Relaxed structures: amorphous SiO2/HfO2 with an oxide layer of 75% Tc and 25% Ti

Each slab has the added oxide between SiO2 below and HfO2 above. Learned potentials melted, quenched and relaxed it. DFT then relaxed only its middle, for up to 12 steps.

A slab (Hf24O121Si24Tc6Ti2), relaxed in r2SCAN:
177
Lattice="10.5 0 0 0 10.5 0 0 0 31" pbc="T T F"
O 0.204 5.249 5.016
O 2.096 7.242 5.149
O 9.776 2.42 5.27
O 7.091 1.838 5.416
O 10 7.893 5.371
O 7.37 8.236 5.354
O 4.869 7.239 5.485
O 8.949 10.359 5.48
Si 0.604 6.722 5.636
Si 8.625 1.405 5.902
Si 10.411 3.842 5.853
O 4.255 3.054 6.021
Si 3.409 7.758 5.994
Si 8.78 8.806 5.953
O 3.461 9.398 6.018
Si 6.324 7.329 6.207
Si 5.748 2.313 6.304
O 1.421 3.504 6.436
O 7.015 5.874 6.396
O 5.224 0.851 6.825
O 9.135 4.276 6.765
Si 2.862 2.906 6.942
Si 3.783 0.12 7.049
O 2.651 1.291 7.012
O 6.499 3.457 7.176
Si 7.624 4.631 7.22
O 0.657 6.54 7.254
O 8.755 1.414 7.545
O 3.221 7.095 7.472
O 8.639 8.682 7.601
O 6.136 8.044 7.67
Si 1.826 6.92 8.295
O 3.176 3.6 8.401
O 3.758 9.966 8.51
Si 7.291 8.768 8.56
O 7.843 4.937 8.783
O 7.026 10.352 8.808
Si 8.096 1.081 8.982
O 1.623 8.349 8.983
O 2.102 5.762 9.381
O 7.401 2.393 9.622
Si 2.573 9.528 9.567
Si 2.411 4.213 9.733
O 9.328 0.693 9.926
O 1.443 0.142 9.969
Si 7.379 3.976 9.991
O 7.661 8.058 9.967
O 5.858 4.466 10.169
O 1.091 3.852 10.653
Si 10.489 10.421 10.698
O 3.495 3.718 10.831
O 10.081 8.861 10.825
O 3.321 9.065 10.909
Si 4.793 4.488 11.329
Si 8.674 8.148 11.264
O 8.166 4.221 11.358
O 4.336 5.955 11.76
O 9.036 6.665 11.806
O 0.096 0.601 12.174
Si 1.183 4.055 12.303
O 8.034 9.111 12.4
Si 8.807 5.203 12.487
Si 3.445 9.207 12.515
O 5.393 3.575 12.566
O 10.227 4.484 12.844
O 1.658 2.603 12.912
O 2.181 5.197 12.905
O 6.29 7.132 12.919
O 4.943 9.596 12.913
O 2.491 10.447 13.013
Si 1.324 1.04 13.105
Si 3.458 6.204 13.124
O 2.996 7.774 13.172
Ti 6.52 8.759 13.399
O 6.562 1.274 13.816
O 7.913 5.266 13.826
Tc 5.515 2.568 14.066
O 4.401 5.814 14.377
O 4.032 1.957 14.543
O 0.486 8.633 14.569
O 0.789 0.968 14.703
Hf 6.37 6.148 14.757
O 8.683 2.088 15.135
O 6.676 8.137 15.164
O 6.123 3.582 15.285
O 5.05 10.116 15.757
Tc 9.999 1.414 15.881
O 1.512 6.489 15.907
Tc 0.893 8.035 16.079
O 3.479 3.79 16.538
O 6.909 5.81 16.739
O 9.538 0.003 16.767
O 4.832 7.566 16.905
O 2.046 9.082 16.922
O 0.072 2.537 16.986
Tc 5.51 9.101 17.008
O 9.976 7.993 17.105
O 9.397 5.359 17.54
O 7.18 9.272 17.543
O 2.653 1.357 17.691
Tc 3.621 2.801 17.872
O 1.316 4.459 17.931
O 5.218 2.317 17.965
Ti 7.522 5.635 18.342
O 4.547 9.762 18.36
Hf 9.062 9.282 18.591
Tc 0.073 5.12 18.814
Hf 2.518 9.876 18.836
O 8.008 7.299 19.101
O 0.56 10.283 19.248
O 8.309 0.4 19.315
O 6.252 4.771 19.332
O 0.569 6.727 19.275
O 3.215 3.733 19.361
O 8.86 4.476 19.638
O 2.63 8.261 20.078
O 2.766 0.753 20.308
O 5.863 1.054 20.54
O 0.606 4.293 20.467
O 5.826 7.861 20.537
O 9.487 8.689 20.524
Hf 0.804 0.863 21.138
Hf 7.746 0.939 21.062
Hf 7.736 7.665 21.106
Hf 5.822 4.366 21.2
O 9.626 1.996 21.256
Hf 2.661 4.285 21.263
Hf 0.612 7.703 21.264
O 4.251 5.634 21.364
Hf 4.142 7.774 21.399
Hf 4.316 0.955 21.63
Hf 9.277 4.256 21.597
O 9.57 6.308 21.633
O 4.31 3.043 21.66
O 7.348 2.972 21.805
O 1.788 2.518 21.918
O 7.133 5.81 21.882
O 1.861 6.165 21.882
O 1.228 9.573 21.929
O 7.462 9.607 21.902
O 4.101 9.576 22.14
O 0.403 0.842 23.493
O 5.651 0.841 23.494
O 0.402 4.341 23.49
O 5.651 4.342 23.496
O 0.401 7.847 23.492
O 5.652 7.84 23.492
O 2.931 0.846 23.687
O 8.181 0.839 23.693
O 2.93 4.344 23.689
O 8.178 4.338 23.689
O 2.929 7.847 23.684
O 8.179 7.842 23.691
Hf 1.816 2.595 23.975
Hf 7.065 2.588 23.979
Hf 1.816 6.096 23.973
Hf 7.066 6.09 23.977
Hf 1.813 9.596 23.973
Hf 7.065 9.591 23.978
Hf 4.399 0.842 25.079
Hf 9.653 0.84 25.081
Hf 4.402 4.343 25.08
Hf 9.653 4.34 25.076
Hf 4.399 7.844 25.076
Hf 9.652 7.843 25.078
O 0.447 2.594 25.449
O 0.448 6.095 25.446
O 0.443 9.596 25.448
O 5.69 9.591 25.446
O 3.254 2.595 25.504
O 5.696 2.591 25.452
O 8.506 2.591 25.506
O 3.256 6.096 25.5
O 5.698 6.095 25.452
O 8.508 6.09 25.501
O 3.249 9.595 25.503
O 8.501 9.592 25.511

A slab (Hf24O121Si24Tc6Ti2), relaxed in r2SCAN:
177
Lattice="10.5 0 0 0 10.5 0 0 0 32" pbc="T T F"
O 7.592 0.254 5.502
O 5.003 0.852 5.492
O 8.409 8.034 5.507
O 10.147 10.115 5.728
O 2.281 0.068 5.779
O 4.732 4.597 5.942
O 7.334 5.437 5.879
O 6.743 2.852 6.048
Si 8.635 9.6 6.03
Si 6.46 1.243 6.162
O 3.147 2.494 6.245
O 2.041 4.934 6.216
Si 3.574 0.929 6.291
O 9.927 5.965 6.312
Si 8.407 6.592 6.338
Si 6.264 4.363 6.497
Si 3.355 4.049 6.63
Si 0.918 10.482 6.677
Si 0.693 5.272 7.083
O 0.814 1.424 7.399
O 8.428 9.501 7.639
O 0.218 3.897 7.748
O 3.861 0.274 7.766
O 6.341 0.931 7.755
O 7.872 6.981 7.83
O 5.873 8.886 7.946
O 0.94 9.397 7.881
O 6.105 4.55 8.129
O 3.555 4.084 8.256
O 1.153 6.205 8.311
Si 7.405 8.448 8.334
Si 5.293 10.36 8.407
Si 0.314 2.493 8.489
O 9.287 2.164 8.882
Si 4.897 4.13 9.17
Si 0.583 9.423 9.467
Si 1.149 6.637 9.826
O 1.182 2.446 9.898
O 5.321 2.74 9.865
O 7.581 8.497 9.931
O 9.816 10.329 9.88
O 0.215 7.937 9.963
O 5.151 10.384 10
Si 9.051 1.221 10.175
O 2.69 6.992 10.176
O 1.912 9.875 10.279
O 7.47 1.214 10.391
O 4.545 5.105 10.419
O 5.276 7.518 10.634
O 0.526 5.491 10.757
Si 4.038 6.547 10.939
Si 6.394 2.274 10.985
Si 6.709 8.019 11.198
O 9.739 1.839 11.505
Si 0.814 2.222 11.506
O 7.321 3.555 11.466
Si 5.25 10.4 11.623
Si 2.239 10.04 11.858
O 7.513 6.869 11.972
O 5.614 1.409 12.104
O 6.362 9.317 12.118
O 1.637 1.008 12.216
O 3.809 10.015 12.199
Si 0.366 5.066 12.308
O 0.999 3.573 12.386
O 3.634 6.7 12.518
O 6.75 4.326 12.558
O 1.718 8.7 12.657
O 9.322 5.097 12.753
Si 7.801 5.577 12.905
O 1.171 6.139 13.223
Si 2.296 7.296 13.247
O 7.392 5.952 14.408
O 2.692 7.582 14.82
O 9.724 9.653 15.202
O 7.558 0.867 15.311
O 3.986 2.79 15.514
O 7.181 8.546 15.817
Ti 6.841 6.746 15.929
Tc 8.286 10.009 16.002
O 9.599 4.302 16.198
O 4.993 6.533 16.269
O 2.515 5.207 16.383
Tc 3.221 6.716 16.353
O 10.399 1.773 16.693
O 4.754 0.658 16.946
Tc 4.432 2.302 17.053
O 7.751 6.145 17.261
Tc 9.921 3.204 17.418
O 5.871 3.273 17.446
O 8.602 10.284 17.629
O 2.791 7.588 17.68
O 3.082 2.663 18.09
O 8.474 2.853 18.377
O 0.742 3.762 18.404
O 7.409 7.983 19.085
Tc 7.893 6.409 19.171
O 9.483 5.604 19.263
O 6.542 5.224 19.403
O 5.34 1.736 19.521
Hf 6.617 3.177 19.451
O 3.866 4.931 19.51
Ti 2.356 4.025 19.62
O 9.726 8.515 19.954
O 1.568 5.144 20.775
O 2.816 2.825 20.977
O 7.989 2.955 21.051
O 8.12 6.415 21.099
O 0.429 0.038 21.215
O 5.656 7.091 21.246
O 0.076 3.344 21.291
O 5.473 3.559 21.273
O 3.173 7.156 21.325
O 5.728 10.276 21.264
O 3.222 10.382 21.261
Hf 4.538 1.529 21.365
Hf 4.478 5.465 21.398
O 8.514 10.413 21.368
Hf 9.879 5.266 21.472
Tc 9.866 8.999 21.539
O 0.098 7.117 21.6
Hf 9.652 1.673 21.721
Hf 4.492 8.723 21.746
Hf 1.777 3.466 22.703
Hf 1.929 0.058 22.788
Hf 6.964 3.459 22.801
Hf 1.777 6.899 22.752
Hf 7.071 6.884 22.776
Hf 7.038 10.397 22.795
O 5.946 1.656 22.914
O 5.922 5.247 23.012
O 8.581 8.568 23.018
O 0.723 8.848 22.972
O 0.686 1.705 23.081
O 3.234 5.106 23.053
O 8.5 5.053 23.135
O 0.657 5.161 23.132
O 3.254 1.708 23.21
O 5.986 8.653 23.189
O 8.449 1.702 23.288
O 3.224 8.744 23.302
O 2.124 3.421 24.875
O 7.373 3.424 24.886
O 2.121 6.925 24.879
O 7.369 6.927 24.892
O 2.12 10.416 24.875
O 7.367 10.42 24.887
O 4.653 3.42 25.076
O 9.9 3.422 25.08
O 4.651 6.921 25.073
O 9.898 6.922 25.079
O 4.649 10.418 25.081
O 9.896 10.418 25.084
Hf 3.539 1.669 25.358
Hf 8.788 1.67 25.369
Hf 3.537 5.17 25.357
Hf 8.785 5.171 25.372
Hf 3.534 8.668 25.36
Hf 8.781 8.67 25.374
Hf 0.878 3.418 26.463
Hf 6.122 3.419 26.469
Hf 0.872 6.919 26.465
Hf 6.117 6.919 26.473
Hf 0.876 10.416 26.465
Hf 6.121 10.418 26.473
O 2.171 1.667 26.828
O 7.418 1.672 26.84
O 2.171 5.166 26.832
O 7.417 5.167 26.847
O 2.171 8.672 26.839
O 4.976 1.671 26.892
O 10.231 1.67 26.892
O 4.974 5.172 26.889
O 10.23 5.172 26.894
O 4.974 8.666 26.892
O 7.417 8.674 26.852
O 10.228 8.667 26.896

A slab (Hf24O121Si24Tc6Ti2), relaxed in r2SCAN:
177
Lattice="10.5 0 0 0 10.5 0 0 0 32" pbc="T T F"
O 5.72 2.302 5.517
O 0.426 2.668 5.452
O 3.056 2.138 5.574
O 8.345 2.953 5.604
O 6.562 4.777 6.082
Si 6.883 3.196 6.212
Si 9.728 3.36 6.312
Si 4.426 1.811 6.365
Si 1.737 2.535 6.407
O 10.031 4.957 6.437
O 4.343 6.039 6.407
O 3.531 8.483 6.485
O 1.696 6.511 6.586
O 4.562 0.267 6.741
Si 3.181 6.99 6.987
Si 5.746 5.693 7.131
O 1.871 3.975 7.176
Si 0.891 5.282 7.277
O 1.403 1.349 7.484
O 6.633 6.939 7.619
Si 4.098 9.515 7.608
O 4.299 2.592 7.788
O 6.863 2.815 7.807
O 9.836 2.84 7.867
O 9.449 0.381 8.341
Si 0.095 1.511 8.439
O 5.412 4.876 8.493
O 5.341 8.984 8.497
Si 5.512 3.273 8.607
O 3.284 7.019 8.621
O 7.892 8.933 8.669
O 0.522 5.616 8.816
Si 6.588 8.017 8.823
O 2.936 9.624 8.759
O 8.374 5.16 9.517
Si 8.627 10.08 9.482
Si 2.863 8.232 9.661
Si 9.825 5.431 9.852
O 0.582 1.717 9.957
O 5.499 2.879 10.149
O 1.346 8.161 10.22
O 6.556 7.337 10.259
O 7.597 0.488 10.36
O 9.593 9.376 10.548
O 3.814 8.133 10.957
O 10.374 5.687 11.335
Si 0.454 8.987 11.292
Si 0.982 1.448 11.5
Si 5.937 3.486 11.58
O 6.434 5 11.604
Si 6.742 6.579 11.656
O 2.346 2.227 11.847
O 1.186 10.351 11.771
Si 7.235 0.876 11.889
O 7.128 2.493 12.084
O 5.835 0.207 12.349
O 8.204 6.82 12.307
O 10.268 2.05 12.388
O 4.64 3.396 12.525
Si 4.132 7.766 12.509
O 0.076 8.011 12.528
Si 9.78 6.606 12.56
O 5.682 7.29 12.646
O 8.425 0.404 12.903
Si 3.329 2.618 13.08
O 3.221 6.594 13.107
O 3.986 9.136 13.369
Si 4.816 10.489 13.601
O 3.82 1.238 13.777
Tc 9.357 1.627 14.019
O 10.022 5.871 13.971
O 2.66 3.62 14.137
O 10.109 3.282 14.544
Ti 3.359 5.332 14.492
O 10.312 0.591 14.876
O 7.959 1.947 14.908
O 5.334 5.069 14.949
O 5.698 10.345 14.966
Si 9.816 4.754 15.109
O 7.015 7.226 15.288
O 8.159 4.696 15.463
O 9.997 8.673 15.685
Tc 6.699 5.688 15.828
O 2.215 10.085 15.797
O 2.689 5.926 15.851
O 0.07 5.089 16.454
O 7.646 9.707 16.514
Tc 6.005 9.917 16.767
O 4.478 0.874 16.9
O 5.281 8.429 16.857
Tc 2.751 0.522 17.081
O 1.891 1.961 17.157
O 9.474 1.798 17.297
Tc 10.008 8.299 17.311
O 6.34 5.697 17.462
O 8.799 7.158 17.632
O 1.031 7.478 17.66
O 7.09 2.857 17.795
Ti 0.822 5.573 18.108
O 9.823 9.682 18.366
Tc 8.593 2.564 18.48
O 2.3 4.822 18.542
O 2.517 10.079 18.527
O 6.115 10.355 18.491
O 9.54 4.088 18.67
O 8.489 1.264 19.741
O 0.363 6.119 19.877
O 4.234 0.728 20.384
O 0.855 0.807 20.357
O 4.409 3.481 20.402
O 7.747 3.538 20.395
O 4.416 5.968 20.357
O 7.748 6.063 20.398
O 4.26 8.713 20.379
O 0.825 8.776 20.43
O 7.801 9.063 20.448
Hf 5.866 9.945 20.536
O 0.832 3.68 20.62
Hf 2.73 4.67 20.551
Hf 9.697 10.035 20.573
Hf 9.477 4.835 20.738
Hf 2.535 10.079 20.702
Hf 6.067 4.876 20.823
O 6.258 0.994 21.802
Hf 0.844 2.148 21.904
Hf 4.337 2.113 21.881
Hf 7.877 2.175 21.938
O 2.427 6.224 21.853
Hf 0.768 7.398 21.868
Hf 4.264 7.362 21.872
Hf 7.793 7.506 21.866
O 9.505 0.974 22.066
O 2.562 0.992 22.198
O 9.574 6.282 22.153
O 2.674 3.491 22.33
O 6.059 6.274 22.254
O 2.559 8.739 22.349
O 6.005 8.771 22.297
O 9.569 8.794 22.303
O 6.088 3.515 22.386
O 9.498 3.536 22.37
O 0.812 2.368 24.019
O 4.315 2.368 24.016
O 7.822 2.366 24.02
O 0.812 7.62 24.009
O 4.314 7.62 24.009
O 7.818 7.615 24.011
O 0.81 4.894 24.211
O 4.312 4.893 24.212
O 7.815 4.893 24.212
O 0.812 10.147 24.203
O 4.316 10.146 24.205
O 7.815 10.143 24.201
Hf 2.56 3.779 24.502
Hf 6.063 3.781 24.503
Hf 9.562 3.775 24.506
Hf 2.562 9.032 24.489
Hf 6.064 9.029 24.493
Hf 9.563 9.026 24.489
Hf 0.812 1.111 25.599
Hf 4.315 1.115 25.598
Hf 7.816 1.108 25.598
Hf 0.811 6.367 25.595
Hf 4.311 6.368 25.596
Hf 7.813 6.365 25.598
O 2.565 2.406 25.973
O 6.062 2.407 25.973
O 9.564 2.403 25.981
O 2.56 5.218 26.026
O 6.063 5.221 26.025
O 9.561 5.216 26.029
O 2.56 7.66 25.962
O 6.059 7.661 25.968
O 9.563 7.658 25.967
O 2.563 10.465 26.018
O 6.068 10.465 26.021
O 9.562 10.46 26.019

A slab (Hf24O121Si24Tc6Ti2), relaxed in r2SCAN:
177
Lattice="10.5 0 0 0 10.5 0 0 0 32" pbc="T T F"
O 8.34 2.939 5.351
O 9.342 5.638 5.591
O 2.795 9.296 5.781
O 4.373 0.968 5.939
O 0.444 3.66 5.949
O 0.24 7.899 5.915
Si 9.357 4.074 6.037
O 2.63 5.498 6.056
O 7.881 7.636 6.312
O 5.598 9.187 6.362
O 5.832 3.13 6.48
Si 9.432 7.019 6.458
Si 4.148 9.952 6.487
O 2.979 3.093 6.556
O 5.072 6.774 6.649
Si 1.805 4.212 6.681
Si 1.552 8.604 6.654
Si 4.413 2.364 6.788
Si 7.42 2.819 6.759
Si 6.339 7.835 6.926
Si 3.541 6.37 7.104
O 8.438 3.956 7.435
O 2.469 7.542 7.519
O 0.802 9.751 7.518
O 7.462 1.465 7.693
O 9.897 6.681 7.998
O 1.189 4.68 8.138
O 3.784 10.035 8.079
O 4.423 2.023 8.376
O 3.766 5.393 8.379
O 6.7 7.83 8.503
O 9.77 1.144 8.743
Si 0.62 0.262 8.757
O 1.883 1.278 8.757
Si 3.447 0.871 8.941
Si 0.252 5.694 8.999
Si 8.202 1.289 9.147
O 5.937 5.66 9.811
O 9.662 4.887 9.888
Si 4.351 5.307 9.854
O 7.83 2.62 9.989
Si 6.622 7.14 9.967
O 1.116 6.503 10.145
O 0.641 9.865 10.085
O 7.823 0.061 10.187
O 3.743 0.616 10.475
O 3.964 3.876 10.509
O 8.01 6.782 10.742
O 3.775 6.445 10.841
O 5.76 8.241 10.791
Si 8.937 5.504 11.204
Si 7.497 2.88 11.558
Si 0.593 9.807 11.69
Si 8.048 0.018 11.838
Si 0.988 6.758 11.773
O 5.936 2.952 11.86
Si 3.341 0.633 12.031
Si 4.43 3.434 12.015
O 8.164 4.299 11.957
O 0.961 8.32 12.115
O 10.094 6.05 12.207
O 9.576 10.088 12.176
O 1.768 0.282 12.278
Si 5.466 8.828 12.274
O 7.988 1.559 12.367
Si 3.804 6.296 12.458
O 3.584 2.158 12.573
O 6.931 9.558 12.578
O 4.353 9.984 12.59
O 2.204 6.276 12.765
O 4.339 4.811 12.9
O 4.781 7.496 13.036
O 7.767 6.294 14.306
O 6.606 3.784 14.6
O 9.389 8.881 14.896
Tc 7.452 5.018 15.373
O 1.59 7.986 15.824
O 8.906 4.399 15.973
O 1.806 5.289 16.12
O 7.141 8.708 16.439
Tc 8.828 8.686 16.447
O 4.063 6.946 16.64
O 2.737 1.144 16.666
O 6.475 5.661 16.748
Tc 2.315 6.764 16.704
O 7.115 2.023 17.185
O 9.384 7.173 17.155
O 9.445 9.975 17.496
O 2.906 3.427 18.035
Tc 2.636 1.785 18.202
Hf 5.53 6.732 18.205
O 1.969 6.926 18.442
O 1.707 9.742 18.442
Tc 7.598 2.459 18.724
O 8.032 4.093 18.754
O 7.317 7.293 18.891
O 1.018 1.631 18.959
O 3.917 1.178 19.244
Ti 8.989 6.874 19.193
O 8.909 1.434 19.263
O 4.979 5.255 19.287
O 4.564 8.261 19.252
Hf 10.436 10.351 19.329
O 10.192 5.294 19.482
O 10.06 8.273 19.477
Hf 2.615 8.542 19.622
O 6.282 2.266 19.852
O 1.683 3.787 20.466
O 1.15 9.499 20.906
Tc 0.337 4.667 20.994
O 3.408 6.891 21.147
O 8.777 6.874 21.105
O 6.204 10.085 21.09
Hf 4.946 1.222 21.212
O 9.183 9.928 21.166
O 3.599 9.973 21.152
O 4.047 3.112 21.307
O 9.581 3.485 21.312
Hf 4.825 5.058 21.25
O 0.764 6.555 21.319
O 6.022 6.709 21.362
Ti 10.151 8.305 21.639
Hf 5.078 8.444 21.6
O 6.54 4.5 22.205
O 1.379 1.456 22.417
O 6.571 1.622 22.434
Hf 7.715 10.256 22.574
Hf 2.544 3.005 22.684
Hf 7.576 6.593 22.69
Hf 2.224 10.165 22.687
Hf 7.965 3.14 22.754
O 1.119 4.686 22.75
Hf 2.253 6.679 22.778
O 1.094 8.4 23.017
O 6.556 8.49 22.988
O 3.818 1.283 23.105
O 3.668 5.017 23.086
O 9.012 8.321 23.147
O 8.94 1.378 23.209
O 8.839 4.986 23.247
O 3.706 8.384 23.195
O 2.558 3.152 24.818
O 7.809 3.152 24.808
O 2.559 6.651 24.819
O 7.81 6.652 24.808
O 2.558 10.154 24.819
O 7.808 10.153 24.809
O 5.083 3.147 25.013
O 10.336 3.149 25.008
O 5.084 6.647 25.012
O 10.337 6.649 25.006
O 5.083 10.148 25.013
O 10.335 10.147 25.01
Hf 3.97 1.398 25.305
Hf 9.223 1.398 25.293
Hf 3.97 4.897 25.305
Hf 9.222 4.898 25.293
Hf 3.972 8.397 25.303
Hf 9.223 8.398 25.293
Hf 1.305 3.147 26.401
Hf 6.56 3.147 26.395
Hf 1.305 6.647 26.4
Hf 6.559 6.646 26.394
Hf 1.306 10.147 26.401
Hf 6.559 10.146 26.395
O 0.159 1.398 26.821
O 2.6 1.401 26.777
O 5.413 1.397 26.826
O 7.853 1.4 26.765
O 0.158 4.899 26.822
O 2.6 4.898 26.776
O 5.412 4.897 26.826
O 7.852 4.9 26.763
O 0.158 8.396 26.823
O 2.6 8.4 26.775
O 5.412 8.396 26.826
O 7.852 8.399 26.763

A slab (Hf24O121Si24Tc6Ti2), relaxed in r2SCAN:
177
Lattice="10.5 0 0 0 10.5 0 0 0 32" pbc="T T F"
O 6.88 1.986 5.49
O 9.453 3.037 5.48
O 0.9 5.006 5.584
O 8.8 5.603 5.705
O 7.811 8.13 5.726
O 8.746 0.333 5.864
O 3.539 5.602 5.882
O 6.226 5.941 5.984
O 4.389 0.881 6.143
Si 8.409 1.913 6.066
Si 9.922 4.499 6.1
O 1.839 7.519 6.094
O 4.967 3.49 6.189
Si 2.026 5.938 6.348
Si 7.684 6.596 6.327
Si 5.539 1.998 6.413
O 10.185 8.838 6.413
O 2.057 10.131 6.395
Si 4.941 5.082 6.5
Si 8.664 9.329 6.474
Si 1.22 8.806 6.837
Si 3.386 0.126 7.184
O 8.416 2.32 7.638
O 10.035 4.465 7.729
O 1.813 5.718 7.948
O 7.998 6.759 7.941
O 3.985 9.291 7.87
O 5.978 1.661 7.959
O 8.048 9.364 7.994
O 4.933 5.23 8.104
O 3.024 1.074 8.428
O 1.68 3.224 8.526
O 1.264 8.725 8.459
Si 0.859 4.606 8.643
O 5.887 7.891 8.653
Si 7.259 2.281 8.753
Si 7.469 8.053 8.793
Si 4.512 8.521 9.171
Si 2.8 2.383 9.31
O 6.759 3.713 9.329
Si 5.269 4.353 9.41
O 4.173 3.181 9.539
O 3.575 7.301 9.708
O 10.123 10.409 9.659
Si 0.726 9.232 9.873
O 7.855 1.403 9.954
O 0.502 4.908 10.191
O 7.776 8.184 10.374
O 4.817 9.447 10.478
Si 9.159 0.769 10.654
O 5.154 5.352 10.67
O 0.084 7.99 10.692
O 2.225 2.034 10.757
O 1.938 9.775 10.807
Si 3.937 6.369 11.002
O 10.086 1.907 11.322
O 2.677 5.511 11.488
Si 1.144 5.048 11.684
O 8.574 10.299 11.797
Si 1.092 2.115 11.892
Si 7.866 8.848 11.865
Si 4.835 8.946 12.033
O 4.427 7.379 12.163
Si 10.479 7.716 12.298
Si 2.048 9.909 12.433
O 1.099 3.63 12.48
O 6.386 9.046 12.531
O 0.357 6.165 12.551
O 8.922 7.95 12.733
O 3.64 9.761 12.819
O 1.476 0.874 12.884
O 1.062 8.729 13.015
O 3.963 2.62 13.783
O 5.516 0.958 15.337
Tc 4.08 1.833 15.264
O 2.778 0.788 15.48
O 5.766 7.889 15.705
O 3.176 8.514 16.068
O 3.973 3.067 16.643
O 0.185 8.57 16.832
O 7.349 5.063 16.909
Tc 4.581 8.077 16.864
O 4.213 6.574 17.741
O 1.696 2.612 17.864
O 8.585 2.474 18.128
O 4.933 9.322 18.058
O 9.37 6.172 18.236
O 6.956 7.481 18.189
Tc 7.56 5.907 18.338
Tc 0.413 9.365 18.267
O 1.974 10.095 18.314
O 9.692 0.058 18.445
O 4.475 1.256 18.351
Tc 3.284 2.618 18.387
O 1.515 5.657 18.971
O 3.742 4.057 19.187
O 6.209 5.081 19.281
Tc 8.828 1.828 19.642
Hf 3.263 6.279 19.575
O 0.392 8.229 19.62
Hf 3.807 10.198 19.655
O 3.243 8.254 19.846
O 2.764 1.575 19.939
Hf 10.342 5.962 20.038
O 7.724 0.537 20.117
O 10.475 1.971 20.151
O 8.284 5.564 20.23
O 8.059 2.971 20.797
O 5.151 0.061 21.226
O 4.548 5.918 21.169
O 0.003 4.258 21.292
Hf 6.574 5.075 21.323
O 1.768 6.473 21.294
O 2.569 10.148 21.454
O 5.577 3.178 21.559
O 0.089 10.3 21.605
Hf 1.613 1.447 21.729
O 9.901 7.171 21.717
Hf 6.612 1.468 21.788
O 2.472 3.4 21.783
Hf 1.288 8.482 21.824
O 6.714 6.911 22.209
Ti 1.645 4.959 22.34
O 8.367 1.472 22.845
Hf 9.468 3.437 22.915
O 8.157 4.91 22.873
O 3.081 8.251 22.879
Hf 4.638 6.849 23.018
O 8.292 9.069 23.048
Hf 4.109 10.124 23.025
O 3.105 1.456 23.139
Hf 4.141 3.359 23.062
Hf 8.527 7.038 23.091
Ti 9.512 10.333 23.132
O 0.357 1.792 23.357
O 3.09 5.196 23.409
O 5.59 1.472 23.494
O 5.552 4.975 23.492
O 0.311 4.928 23.593
O 5.467 8.688 23.561
O 0.406 8.805 23.562
O 4.362 3.358 25.146
O 9.611 3.353 25.138
O 4.362 6.858 25.145
O 9.61 6.857 25.138
O 4.363 10.361 25.146
O 9.612 10.358 25.142
O 1.642 3.36 25.333
O 6.891 3.36 25.34
O 1.641 6.858 25.338
O 6.891 6.861 25.345
O 1.643 10.357 25.337
O 6.892 10.363 25.34
Hf 0.527 1.607 25.619
Hf 5.777 1.611 25.629
Hf 0.529 5.106 25.62
Hf 5.779 5.11 25.63
Hf 0.529 8.608 25.622
Hf 5.78 8.612 25.628
Hf 3.113 3.358 26.729
Hf 8.367 3.358 26.727
Hf 3.115 6.857 26.73
Hf 8.369 6.858 26.73
Hf 3.115 10.358 26.729
Hf 8.366 10.36 26.729
O 1.97 1.61 27.145
O 4.412 1.608 27.106
O 9.665 1.609 27.098
O 4.413 5.109 27.105
O 9.665 5.106 27.095
O 4.413 8.607 27.102
O 9.665 8.603 27.098
O 7.221 1.611 27.154
O 1.97 5.108 27.151
O 7.223 5.109 27.156
O 1.97 8.609 27.151
O 7.223 8.614 27.155
